Relaxed structures from a DFT study of Rh(CH2CHCH2)3 adsorbed on Al/Rh-terminated RhAl(110)

They can include metastable forms and reference structures, such as a clean host or a free molecule. Learned potentials proposed many of the starting structures, and made any amorphous part.

A slab (Al56C9H15Rh57), relaxed in rev-vdW-DF2 with the first 56 atoms held:
137
Lattice="14.6469 0 0 -4.8823 12.0831 0 0 0 27.5" pbc="T T F"
Al 3.662 0 6
Al 10.985 0 6
Rh 1.221 0.863 6
Rh 8.544 0.863 6
Al 6.103 1.726 6
Al 13.426 1.726 6
Rh 3.662 2.589 6
Rh 10.985 2.589 6
Al 1.221 3.452 6
Al 8.544 3.452 6
Rh -1.221 4.315 6
Rh 6.103 4.315 6
Al 3.662 5.178 6
Al 10.985 5.178 6
Rh 1.221 6.042 6
Rh 8.544 6.042 6
Al -1.221 6.905 6
Al 6.103 6.905 6
Rh 3.662 7.768 6
Rh 10.985 7.768 6
Al 1.221 8.631 6
Al 8.544 8.631 6
Rh -1.221 9.494 6
Rh 6.103 9.494 6
Al -3.662 10.357 6
Al 3.662 10.357 6
Rh 1.221 11.22 6
Rh 8.544 11.22 6
Al 0 0 8.114
Al 7.323 0 8.114
Rh 4.882 0.863 8.114
Rh 12.206 0.863 8.114
Al 2.441 1.726 8.114
Al 9.765 1.726 8.114
Rh 0 2.589 8.114
Rh 7.323 2.589 8.114
Al 4.882 3.452 8.114
Al 12.206 3.452 8.114
Rh 2.441 4.315 8.114
Rh 9.765 4.315 8.114
Al 0 5.178 8.114
Al 7.323 5.178 8.114
Rh -2.441 6.042 8.114
Rh 4.882 6.042 8.114
Al 2.441 6.905 8.114
Al 9.765 6.905 8.114
Rh 0 7.768 8.114
Rh 7.323 7.768 8.114
Al -2.441 8.631 8.114
Al 4.882 8.631 8.114
Rh 2.441 9.494 8.114
Rh 9.765 9.494 8.114
Al 0 10.357 8.114
Al 7.323 10.357 8.114
Rh -2.441 11.22 8.114
Rh 4.882 11.22 8.114
Al 10.985 0 10.24
Rh 1.213 0.871 10.183
Rh 8.546 0.865 10.181
Al 6.107 1.723 10.236
Rh 3.645 2.615 10.195
Rh 10.987 2.588 10.181
Al 8.545 3.452 10.24
Rh -1.217 4.306 10.182
Rh 6.102 4.317 10.179
Al 10.982 5.179 10.239
Rh 1.239 6.021 10.193
Rh 8.542 6.04 10.182
Al -1.226 6.914 10.235
Al 6.106 6.906 10.24
Rh 3.665 7.765 10.178
Rh 10.981 7.767 10.181
Al 1.218 8.637 10.235
Al 8.543 8.629 10.241
Rh -1.225 9.499 10.178
Rh 6.103 9.493 10.18
Al -3.663 10.354 10.239
Al 3.663 10.357 10.242
Rh 1.227 11.216 10.179
Rh 8.542 11.221 10.179
Al -1.214 12.076 10.234
Al 13.423 1.724 10.253
Al 1.221 3.455 10.263
Al 3.662 5.177 10.268
Rh 4.893 0.859 12.235
Rh 7.329 2.585 12.246
Rh 9.763 4.315 12.247
Rh 12.196 6.046 12.242
Rh 4.896 6.05 12.249
Rh 0 7.777 12.233
Rh 7.325 7.768 12.248
Rh 2.441 9.494 12.248
Rh 9.764 9.488 12.246
Rh -2.445 11.217 12.244
Rh 4.883 11.222 12.245
Rh 12.199 0.854 12.253
Al 2.475 1.677 12.332
Rh -0.009 2.603 12.28
Al -0.039 5.221 12.327
Al 9.762 1.725 12.424
Al 4.916 3.442 12.372
Al 12.185 3.454 12.409
Rh 2.443 4.3 12.399
Al 7.333 5.178 12.422
Al 2.435 6.931 12.365
Al 9.761 6.904 12.426
Al -2.439 8.631 12.428
Al 4.885 8.641 12.421
Al 7.32 10.35 12.419
Al -0.002 10.36 12.428
Al 2.445 12.08 12.426
Al 9.758 12.061 12.392
H 0.104 2.934 14.519
C 2.276 4.853 14.63
C 2.267 3.424 14.701
H 1.352 5.425 14.731
H 3.232 2.937 14.875
H 3.193 5.379 14.903
C 1.074 2.641 14.974
H 1.204 1.558 15.074
H -0.615 5.41 15.684
H -1.533 3.991 16.405
C -0.681 4.669 16.488
Rh 1.302 3.788 16.759
H 2.845 1.491 16.863
H 1.27 6.475 17.136
H 4.145 3.562 17.421
C 2.461 2.21 17.593
H 0.492 1.28 17.722
C -0.177 4.986 17.779
C 3.183 3.376 17.903
C 1.007 5.733 17.894
C 1.108 2.116 18.059
H -0.592 4.49 18.661
H 3.024 3.888 18.853
H 1.474 5.869 18.87
H 0.861 2.495 19.055

A slab (Al56C9H15Rh57), relaxed in rev-vdW-DF2 with the first 56 atoms held:
137
Lattice="14.6469 0 0 -4.8823 12.0831 0 0 0 27.5" pbc="T T F"
Al 3.662 0 6
Al 10.985 0 6
Rh 1.221 0.863 6
Rh 8.544 0.863 6
Al 6.103 1.726 6
Al 13.426 1.726 6
Rh 3.662 2.589 6
Rh 10.985 2.589 6
Al 1.221 3.452 6
Al 8.544 3.452 6
Rh -1.221 4.315 6
Rh 6.103 4.315 6
Al 3.662 5.178 6
Al 10.985 5.178 6
Rh 1.221 6.042 6
Rh 8.544 6.042 6
Al -1.221 6.905 6
Al 6.103 6.905 6
Rh 3.662 7.768 6
Rh 10.985 7.768 6
Al 1.221 8.631 6
Al 8.544 8.631 6
Rh -1.221 9.494 6
Rh 6.103 9.494 6
Al -3.662 10.357 6
Al 3.662 10.357 6
Rh 1.221 11.22 6
Rh 8.544 11.22 6
Al 0 0 8.114
Al 7.323 0 8.114
Rh 4.882 0.863 8.114
Rh 12.206 0.863 8.114
Al 2.441 1.726 8.114
Al 9.765 1.726 8.114
Rh 0 2.589 8.114
Rh 7.323 2.589 8.114
Al 4.882 3.452 8.114
Al 12.206 3.452 8.114
Rh 2.441 4.315 8.114
Rh 9.765 4.315 8.114
Al 0 5.178 8.114
Al 7.323 5.178 8.114
Rh -2.441 6.042 8.114
Rh 4.882 6.042 8.114
Al 2.441 6.905 8.114
Al 9.765 6.905 8.114
Rh 0 7.768 8.114
Rh 7.323 7.768 8.114
Al -2.441 8.631 8.114
Al 4.882 8.631 8.114
Rh 2.441 9.494 8.114
Rh 9.765 9.494 8.114
Al 0 10.357 8.114
Al 7.323 10.357 8.114
Rh -2.441 11.22 8.114
Rh 4.882 11.22 8.114
Rh 1.2 0.887 10.195
Rh 8.546 0.866 10.182
Al 6.107 1.725 10.237
Rh 3.654 2.603 10.185
Rh 10.988 2.587 10.179
Al 8.545 3.452 10.241
Rh -1.207 4.288 10.194
Rh 6.101 4.316 10.18
Al 10.98 5.183 10.235
Rh 1.232 6.03 10.184
Rh 8.542 6.038 10.181
Al -1.228 6.913 10.234
Al 6.103 6.904 10.241
Rh 3.664 7.765 10.181
Rh 10.978 7.772 10.177
Al 1.222 8.636 10.238
Al 8.541 8.629 10.24
Rh -1.219 9.492 10.177
Rh 6.102 9.494 10.18
Al -3.661 10.352 10.236
Al 3.663 10.358 10.241
Rh 1.226 11.221 10.181
Rh 8.541 11.222 10.178
Al -1.214 12.073 10.233
Al 6.1 12.082 10.24
Al 13.428 1.724 10.268
Al 1.218 3.453 10.264
Al 3.664 5.18 10.26
Rh 4.888 0.865 12.239
Rh 7.327 2.588 12.246
Rh 9.766 4.317 12.246
Rh 12.197 6.044 12.232
Rh 0.001 7.783 12.24
Rh 7.323 7.765 12.245
Rh 2.442 9.499 12.247
Rh 9.763 9.486 12.247
Rh -2.443 11.208 12.235
Rh 4.88 11.221 12.248
Rh 12.196 0.853 12.25
Al 2.484 1.67 12.321
Rh 2.417 4.325 12.305
Al -0.034 5.239 12.324
Rh 4.893 6.045 12.255
Al 7.326 0 12.426
Al 9.758 1.726 12.421
Rh 0.019 2.588 12.408
Al 4.902 3.451 12.386
Al 12.182 3.466 12.368
Al 7.334 5.179 12.42
Al 2.447 6.928 12.401
Al 9.762 6.904 12.429
Al -2.442 8.626 12.426
Al 4.885 8.638 12.422
Al 7.318 10.344 12.421
Al -0.001 10.364 12.428
Al 9.762 12.046 12.372
H 2.094 4.405 14.394
C 0.929 2.496 14.622
C -0.44 2.918 14.648
H -0.726 3.969 14.736
H 1.109 1.437 14.829
H 13.446 2.189 14.932
C 2.059 3.385 14.856
H 3.034 2.912 14.996
H 1.176 6.067 15.33
C 0.578 5.865 16.223
H -0.434 6.275 16.206
Rh 0.903 3.66 16.649
H 3.182 5.081 16.672
H 0.61 0.981 17.032
H 13.265 2.546 17.532
C 2.447 4.887 17.457
C 1.203 5.6 17.453
C 1.221 1.697 17.589
H 2.237 1.364 17.809
C -0.679 3.139 18.124
H 2.875 4.582 18.415
H 0.664 5.764 18.39
C 0.578 2.601 18.475
H -1.128 3.922 18.737
H 1.132 3.023 19.32

A slab (Al56C9H15Rh57), relaxed in rev-vdW-DF2 with the first 56 atoms held:
137
Lattice="14.6469 0 0 -4.8823 12.0831 0 0 0 27.5" pbc="T T F"
Al 3.662 0 6
Al 10.985 0 6
Rh 1.221 0.863 6
Rh 8.544 0.863 6
Al 6.103 1.726 6
Al 13.426 1.726 6
Rh 3.662 2.589 6
Rh 10.985 2.589 6
Al 1.221 3.452 6
Al 8.544 3.452 6
Rh -1.221 4.315 6
Rh 6.103 4.315 6
Al 3.662 5.178 6
Al 10.985 5.178 6
Rh 1.221 6.042 6
Rh 8.544 6.042 6
Al -1.221 6.905 6
Al 6.103 6.905 6
Rh 3.662 7.768 6
Rh 10.985 7.768 6
Al 1.221 8.631 6
Al 8.544 8.631 6
Rh -1.221 9.494 6
Rh 6.103 9.494 6
Al -3.662 10.357 6
Al 3.662 10.357 6
Rh 1.221 11.22 6
Rh 8.544 11.22 6
Al 0 0 8.114
Al 7.323 0 8.114
Rh 4.882 0.863 8.114
Rh 12.206 0.863 8.114
Al 2.441 1.726 8.114
Al 9.765 1.726 8.114
Rh 0 2.589 8.114
Rh 7.323 2.589 8.114
Al 4.882 3.452 8.114
Al 12.206 3.452 8.114
Rh 2.441 4.315 8.114
Rh 9.765 4.315 8.114
Al 0 5.178 8.114
Al 7.323 5.178 8.114
Rh -2.441 6.042 8.114
Rh 4.882 6.042 8.114
Al 2.441 6.905 8.114
Al 9.765 6.905 8.114
Rh 0 7.768 8.114
Rh 7.323 7.768 8.114
Al -2.441 8.631 8.114
Al 4.882 8.631 8.114
Rh 2.441 9.494 8.114
Rh 9.765 9.494 8.114
Al 0 10.357 8.114
Al 7.323 10.357 8.114
Rh -2.441 11.22 8.114
Rh 4.882 11.22 8.114
Al 3.662 -0.001 10.241
Al 10.982 0.004 10.237
Rh 1.221 0.864 10.18
Rh 8.54 0.866 10.18
Al 6.101 1.724 10.241
Al 13.428 1.729 10.241
Rh 3.662 2.589 10.181
Rh 10.989 2.585 10.18
Al 8.544 3.449 10.237
Al 1.221 3.453 10.241
Rh -1.22 4.318 10.181
Rh 6.1 4.316 10.179
Al 3.657 5.175 10.241
Al 10.989 5.174 10.236
Rh 1.221 6.042 10.18
Rh 8.53 6.064 10.193
Al -1.218 6.906 10.239
Rh 3.663 7.764 10.179
Rh 10.984 7.772 10.18
Al 1.219 8.63 10.241
Rh -1.221 9.493 10.181
Rh 6.116 9.474 10.19
Al -3.655 10.363 10.239
Al 3.659 10.36 10.238
Rh 1.22 11.216 10.182
Rh 8.546 11.221 10.177
Al 6.101 6.903 10.264
Al 8.545 8.634 10.257
Rh 4.882 0.859 12.246
Rh 12.206 0.87 12.248
Rh 0 2.594 12.246
Rh 7.322 2.582 12.248
Rh 2.436 4.311 12.249
Rh 9.763 4.31 12.235
Rh -2.438 6.044 12.244
Rh 0 7.766 12.246
Rh 2.438 9.493 12.247
Rh 9.778 9.511 12.242
Rh 4.881 11.22 12.237
Rh 4.866 6.029 12.251
Rh -2.436 11.224 12.251
Al 0.008 0.016 12.419
Al 2.441 1.726 12.424
Al 9.763 1.723 12.425
Al 4.874 3.438 12.421
Al 12.206 3.456 12.422
Al 7.322 5.147 12.364
Al 0.001 5.179 12.424
Al 2.43 6.901 12.421
Al 9.793 6.884 12.365
Rh 7.324 7.762 12.361
Al -2.429 8.635 12.418
Al 4.858 8.641 12.369
Al -0.001 10.355 12.424
Al 7.314 10.39 12.353
Al 2.441 12.08 12.426
C 7.121 7.856 14.706
H 6.538 6.945 14.85
H 6.587 8.8 14.828
H 9.062 8.811 14.781
C 8.541 7.851 14.894
H 8.947 5.711 15.143
C 9.278 6.726 15.372
H 10.363 6.829 15.479
H 6.32 5.48 16.386
H 10.355 8.987 16.814
H 8.278 10.381 16.751
Rh 8.042 7.492 16.999
H 7.741 4.624 17.188
C 7.095 5.502 17.159
C 8.402 9.63 17.534
H 5.414 7.64 17.552
C 9.576 8.854 17.571
C 6.885 6.245 18.345
C 6.206 7.476 18.287
H 10.45 7.033 18.387
C 9.605 7.722 18.444
H 7.813 9.786 18.438
H 6.162 8.109 19.175
H 7.432 5.973 19.251
H 9.132 7.794 19.428

A slab (Al56C9H15Rh57), relaxed in rev-vdW-DF2 with the first 56 atoms held:
137
Lattice="14.6469 0 0 -4.8823 12.0831 0 0 0 27.5" pbc="T T F"
Al 3.662 0 6
Al 10.985 0 6
Rh 1.221 0.863 6
Rh 8.544 0.863 6
Al 6.103 1.726 6
Al 13.426 1.726 6
Rh 3.662 2.589 6
Rh 10.985 2.589 6
Al 1.221 3.452 6
Al 8.544 3.452 6
Rh -1.221 4.315 6
Rh 6.103 4.315 6
Al 3.662 5.178 6
Al 10.985 5.178 6
Rh 1.221 6.042 6
Rh 8.544 6.042 6
Al -1.221 6.905 6
Al 6.103 6.905 6
Rh 3.662 7.768 6
Rh 10.985 7.768 6
Al 1.221 8.631 6
Al 8.544 8.631 6
Rh -1.221 9.494 6
Rh 6.103 9.494 6
Al -3.662 10.357 6
Al 3.662 10.357 6
Rh 1.221 11.22 6
Rh 8.544 11.22 6
Al 0 0 8.114
Al 7.323 0 8.114
Rh 4.882 0.863 8.114
Rh 12.206 0.863 8.114
Al 2.441 1.726 8.114
Al 9.765 1.726 8.114
Rh 0 2.589 8.114
Rh 7.323 2.589 8.114
Al 4.882 3.452 8.114
Al 12.206 3.452 8.114
Rh 2.441 4.315 8.114
Rh 9.765 4.315 8.114
Al 0 5.178 8.114
Al 7.323 5.178 8.114
Rh -2.441 6.042 8.114
Rh 4.882 6.042 8.114
Al 2.441 6.905 8.114
Al 9.765 6.905 8.114
Rh 0 7.768 8.114
Rh 7.323 7.768 8.114
Al -2.441 8.631 8.114
Al 4.882 8.631 8.114
Rh 2.441 9.494 8.114
Rh 9.765 9.494 8.114
Al 0 10.357 8.114
Al 7.323 10.357 8.114
Rh -2.441 11.22 8.114
Rh 4.882 11.22 8.114
Rh 1.201 0.887 10.196
Rh 8.546 0.865 10.181
Al 6.106 1.725 10.238
Rh 3.657 2.598 10.183
Rh 10.988 2.586 10.178
Al 8.545 3.452 10.24
Rh -1.207 4.291 10.193
Rh 6.102 4.316 10.179
Al 10.981 5.183 10.235
Rh 1.229 6.035 10.182
Rh 8.543 6.038 10.181
Al -1.227 6.912 10.235
Al 6.103 6.905 10.24
Rh 3.663 7.766 10.181
Rh 10.978 7.773 10.177
Al 1.222 8.634 10.24
Al 8.542 8.629 10.24
Rh -1.217 9.49 10.178
Rh 6.102 9.494 10.18
Al -3.66 10.352 10.236
Al 3.663 10.358 10.241
Rh 1.224 11.222 10.182
Rh 8.542 11.221 10.178
Al -1.216 12.074 10.234
Al 6.1 12.081 10.24
Al 13.427 1.725 10.268
Al 1.218 3.452 10.263
Al 3.666 5.181 10.251
Rh 4.885 0.864 12.242
Rh 12.193 0.851 12.248
Rh 7.327 2.588 12.246
Rh 9.767 4.316 12.246
Rh 12.2 6.044 12.232
Rh 0.001 7.776 12.245
Rh 7.323 7.764 12.245
Rh 2.442 9.498 12.246
Rh 9.764 9.487 12.247
Rh -2.441 11.209 12.235
Rh 4.879 11.219 12.248
Al 2.474 1.679 12.336
Rh 2.434 4.329 12.274
Al -0.023 5.226 12.332
Rh 4.893 6.046 12.252
Al 7.324 0 12.425
Al 9.758 1.725 12.42
Rh 0.011 2.583 12.402
Al 4.904 3.453 12.39
Al 12.184 3.467 12.364
Al 7.332 5.179 12.422
Al 2.448 6.926 12.412
Al 9.764 6.904 12.428
Al -2.442 8.625 12.427
Al 4.884 8.635 12.422
Al 7.318 10.344 12.421
Al -0.001 10.36 12.428
Al 9.763 12.046 12.371
H 2.15 4.178 14.515
C -0.47 2.962 14.616
C 0.84 2.394 14.695
H -0.617 4.038 14.736
H 0.897 1.316 14.877
H 13.325 2.338 14.893
C 2.034 3.175 14.982
H 2.979 2.626 15.064
H 0.242 5.836 15.701
H 1.914 6.082 16.426
C 0.943 5.589 16.507
H 2.354 1.054 16.838
Rh 0.921 3.425 16.773
H -1.511 4.57 17.14
H -0.055 0.753 17.475
C 1.887 1.708 17.58
H 3.565 3.1 17.65
C 0.44 5.264 17.797
C 0.536 1.548 17.935
C -0.733 4.498 17.904
C 2.557 2.897 18.021
H 1.059 5.434 18.683
H 0.171 1.912 18.895
H -1.058 4.127 18.876
H 2.351 3.285 19.023
